Relaxed surfaces of Y3C5 (P4/mmm)

Miller indices refer to the conventional cell with roughly a = 3.5 Å, c = 9.8 Å. A slab's termination, or an adsorbate's site, needn't be the most stable one. Unless it was free, the lattice is the bulk crystal's, which may come from another functional.

A (101) slab (40 C and 24 Y atoms), relaxed in r2SCAN with the first 26 atoms held:
64
Lattice="7.0099 0 0 0 10.3528 0 0 0 28.4919" pbc="T T F"
C 0 2.137 12.144
C 3.505 2.137 12.144
C 1.752 7.931 12.366
C 5.257 7.931 12.366
C 0 3.397 12.597
C 3.505 3.397 12.597
C 1.752 9.215 12.828
C 5.257 9.215 12.828
C 0 4.656 13.05
C 3.505 4.656 13.05
Y 1.752 1 13.597
Y 5.257 1 13.597
Y 0 7.98 14.246
Y 3.505 7.98 14.246
Y 1.752 4.606 14.895
Y 5.257 4.606 14.895
C 0 0.951 15.442
C 3.505 0.951 15.442
C 1.752 6.744 15.664
C 5.257 6.744 15.664
C 0 2.21 15.895
C 3.505 2.21 15.895
C 1.752 8.028 16.126
C 5.257 8.028 16.126
C 0 3.469 16.348
C 3.505 3.469 16.348
Y 0 0.019 7.771
Y 1.702 7.181 8.221
Y 5.308 7.181 8.221
C 1.711 9.285 8.984
C 5.299 9.285 8.984
C 1.727 0.18 9.471
C 5.283 0.18 9.471
C 0 3.963 9.645
C 0 5.253 9.625
C 3.505 5.288 9.611
C 3.505 3.999 9.706
C 3.505 6.647 9.735
C 0 6.611 9.803
Y 1.756 2.336 10.332
Y 5.254 2.336 10.332
Y 3.505 9.014 10.681
Y 0 8.913 10.887
Y 1.762 5.784 11.499
Y 5.248 5.784 11.499
Y 1.743 10.176 16.993
Y 5.267 10.176 16.993
Y 3.505 7.046 17.605
Y 0 6.946 17.811
Y 1.749 3.271 18.16
Y 5.261 3.271 18.16
C 3.505 9.348 18.689
C 0 1.607 18.786
C 3.505 1.643 18.847
C 0 9.312 18.757
C 0 0.318 18.881
C 3.505 0.353 18.867
C 1.778 5.426 19.021
C 5.232 5.426 19.021
C 1.794 6.674 19.508
C 5.216 6.674 19.508
Y 1.803 8.778 20.271
Y 5.207 8.778 20.271
Y 3.505 5.587 20.721

A (101) slab (20 C and 12 Y atoms), relaxed in r2SCAN with the first 14 atoms held:
32
Lattice="3.505 0 0 0 10.3528 0 0 0 27.8431" pbc="T T F"
C 0 0.951 11.495
C 1.752 6.744 11.717
C 0 2.21 11.948
C 1.752 8.028 12.179
C 0 3.469 12.401
Y 1.752 10.166 12.948
Y 0 6.793 13.597
Y 1.752 3.42 14.246
C 0 10.117 14.793
C 1.752 5.558 15.015
C 0 1.023 15.246
C 1.752 6.842 15.477
C 0 2.282 15.699
Y 1.752 8.98 16.246
Y 1.752 6.036 7.565
C 1.752 8.185 8.361
C 1.752 9.326 8.927
C 0 4.15 8.978
C 0 2.862 9.076
C 0 5.51 9.108
Y 1.752 1.209 9.704
Y 0 7.833 10.2
Y 1.752 4.622 10.834
Y 0 5.827 17.052
Y 1.752 2.085 17.55
C 0 8.155 18
C 0 0.445 18.162
C 0 9.509 18.174
C 1.752 4.222 18.395
C 1.752 5.527 18.861
Y 1.752 7.618 19.559
Y 0 4.406 20.152

A (211) slab (70 C and 42 Y atoms), relaxed in r2SCAN with the first 46 atoms held:
112
Lattice="10.3528 0 0 4.7464 14.9387 0 0 0 26.1329" pbc="T T F"
Y 4.56 2.663 11.05
Y 6.933 10.132 11.05
C 9.402 6.881 11.306
C 11.775 14.35 11.306
C 2.422 3.342 11.411
C 4.795 10.812 11.411
C 8.143 7.281 11.519
C 10.516 14.75 11.519
C 11.491 3.75 11.627
C 13.864 11.219 11.627
C 4.511 0.212 11.731
C 6.884 7.681 11.731
Y 9.353 4.429 11.988
Y 11.726 11.899 11.988
Y 1.187 1.268 12.293
Y 3.56 8.737 12.293
Y 5.746 5.575 12.597
Y 8.12 13.045 12.597
C 8.215 2.324 12.854
C 10.589 9.793 12.854
C 3.608 6.255 12.958
C 5.982 13.724 12.958
C 6.956 2.724 13.066
C 9.33 10.193 13.066
C 2.325 6.662 13.175
C 4.698 14.132 13.175
C 5.697 3.124 13.279
C 8.07 10.593 13.279
Y 10.54 7.342 13.536
Y 12.913 14.811 13.536
Y 2.373 4.18 13.84
Y 4.746 11.649 13.84
Y 4.56 1.018 14.145
Y 6.933 8.488 14.145
C 9.402 5.236 14.401
C 11.775 12.706 14.401
C 2.422 1.698 14.506
C 4.795 9.167 14.506
C 8.143 5.636 14.614
C 10.516 13.106 14.614
C 1.138 2.105 14.722
C 3.511 9.575 14.722
C 6.884 6.036 14.827
C 9.257 13.506 14.827
Y 9.353 2.785 15.083
Y 11.726 10.254 15.083
Y 15.052 14.803 7.821
Y 6.799 11.82 7.934
Y 4.485 4.327 7.958
C 2.255 5.036 8.209
C 4.658 12.476 8.225
C 11.401 5.35 8.502
C 13.736 12.824 8.516
C 4.997 1.624 8.614
C 7.378 9.081 8.621
C 6.163 9.662 8.639
C 3.787 2.23 8.66
C 6.021 0.824 8.752
C 8.432 8.326 8.811
Y 9.135 6.012 9.039
Y 11.552 13.492 9.05
Y 1.525 2.83 9.203
Y 3.898 10.362 9.171
Y 8.102 14.819 9.407
Y 5.775 7.345 9.471
C 1.179 0.453 9.842
C 3.543 7.969 9.814
C 10.249 0.931 10.04
C 12.661 8.392 10.014
C 6.404 4.605 10.123
C 10.085 11.678 10.123
C 8.816 12.045 10.106
C 7.673 4.244 10.185
C 5.104 4.988 10.155
C 7.52 12.429 10.159
Y 8.066 1.586 10.331
Y 10.419 9.053 10.35
Y 2.641 5.808 10.651
Y 5.056 13.218 10.741
Y 5.623 14.638 15.392
Y 3.292 7.109 15.482
Y 5.867 3.864 15.783
Y 8.22 11.331 15.802
C 8.613 8.673 15.948
C 8.765 0.488 15.974
C 7.47 0.872 16.027
C 6.201 1.239 16.01
C 11.182 7.93 15.978
C 9.882 8.312 16.01
C 3.625 4.525 16.119
C 6.036 11.986 16.093
C 2.39 4.949 16.319
C 4.754 12.464 16.291
Y 10.511 5.572 16.662
Y 12.931 13.037 16.726
Y 4.408 10.087 16.93
Y 2.035 2.555 16.962
Y 7.151 6.906 17.094
Y 9.48 14.363 17.083
C 7.854 4.591 17.322
C 10.264 12.093 17.381
C 10.123 3.255 17.494
C 8.907 3.836 17.512
C 12.498 10.687 17.473
C 11.288 11.294 17.519
C 2.55 0.093 17.617
C 4.885 7.567 17.631
C 1.275 0.441 17.908
C 3.678 7.881 17.924
Y 9.487 1.097 18.199
Y 11.801 8.59 18.175
Y 5.98 13.053 18.312

A (111) slab (25 C and 15 Y atoms), relaxed in r2SCAN with the first 16 atoms held:
40
Lattice="4.9568 0 0 2.4784 10.0518 0 0 0 27.1667" pbc="T T F"
Y 4.957 1.03 11.509
C 2.478 1.59 11.651
C 2.478 2.887 11.981
C 2.478 4.184 12.311
Y 4.957 4.744 12.454
C 4.957 6.946 13.014
Y 2.478 7.608 13.182
C 4.957 8.269 13.35
Y 2.478 0.419 13.911
C 4.957 0.979 14.053
C 4.957 2.276 14.383
C 4.957 3.573 14.713
Y 2.478 4.133 14.856
C 2.478 6.335 15.416
Y 4.957 6.996 15.584
C 2.478 7.658 15.752
Y 4.957 6.121 7.652
C 4.957 8.351 8.077
Y 2.478 8.812 8.443
C 4.957 9.646 8.461
Y 2.478 1.794 9.209
C 4.957 2.706 9.667
C 4.957 4.027 9.74
C 4.957 5.374 9.914
Y 2.478 5.383 10.086
C 2.478 7.561 10.587
Y 4.957 7.903 10.708
C 2.478 8.877 10.937
Y 2.478 9.841 16.366
C 4.957 9.791 16.443
C 2.478 1.086 16.512
C 2.478 2.395 16.482
Y 4.957 3.198 17.21
C 4.957 5.523 17.853
Y 2.478 6.605 18.021
C 4.957 6.789 18.177
C 4.957 1.262 18.57
Y 4.957 9.102 18.721
C 4.957 0.013 18.904
C 2.478 8.712 18.938

A (110) slab (25 C and 15 Y atoms), relaxed in r2SCAN with the first 8 atoms held:
40
Lattice="4.9568 0 0 0 9.7415 0 0 0 25.2135" pbc="T T F"
Y 0 0 12.607
C 2.478 0.682 12.607
Y 2.478 2.954 12.607
C 0 3.533 12.607
C 0 4.871 12.607
C 0 6.209 12.607
Y 2.478 6.787 12.607
C 2.478 9.059 12.607
C 2.478 0.67 7.583
C 0 4.871 7.639
C 2.478 9.071 7.583
Y 0 0 7.726
Y 2.478 2.94 7.729
C 0 3.529 7.673
C 0 6.212 7.673
Y 2.478 6.802 7.729
C 0 0.687 10.107
Y 0 2.951 10.134
C 2.478 3.531 10.11
C 2.478 4.871 10.112
C 2.478 6.21 10.11
Y 0 6.791 10.134
C 0 9.055 10.107
Y 2.478 0 10.176
Y 2.478 0 15.038
C 0 0.687 15.107
Y 0 2.951 15.08
C 2.478 3.531 15.104
C 2.478 4.871 15.102
C 2.478 6.21 15.104
Y 0 6.791 15.08
C 0 9.055 15.107
Y 0 0 17.488
Y 2.478 2.94 17.484
C 0 3.529 17.54
C 0 6.212 17.54
Y 2.478 6.802 17.484
C 2.478 0.67 17.63
C 0 4.871 17.574
C 2.478 9.071 17.63
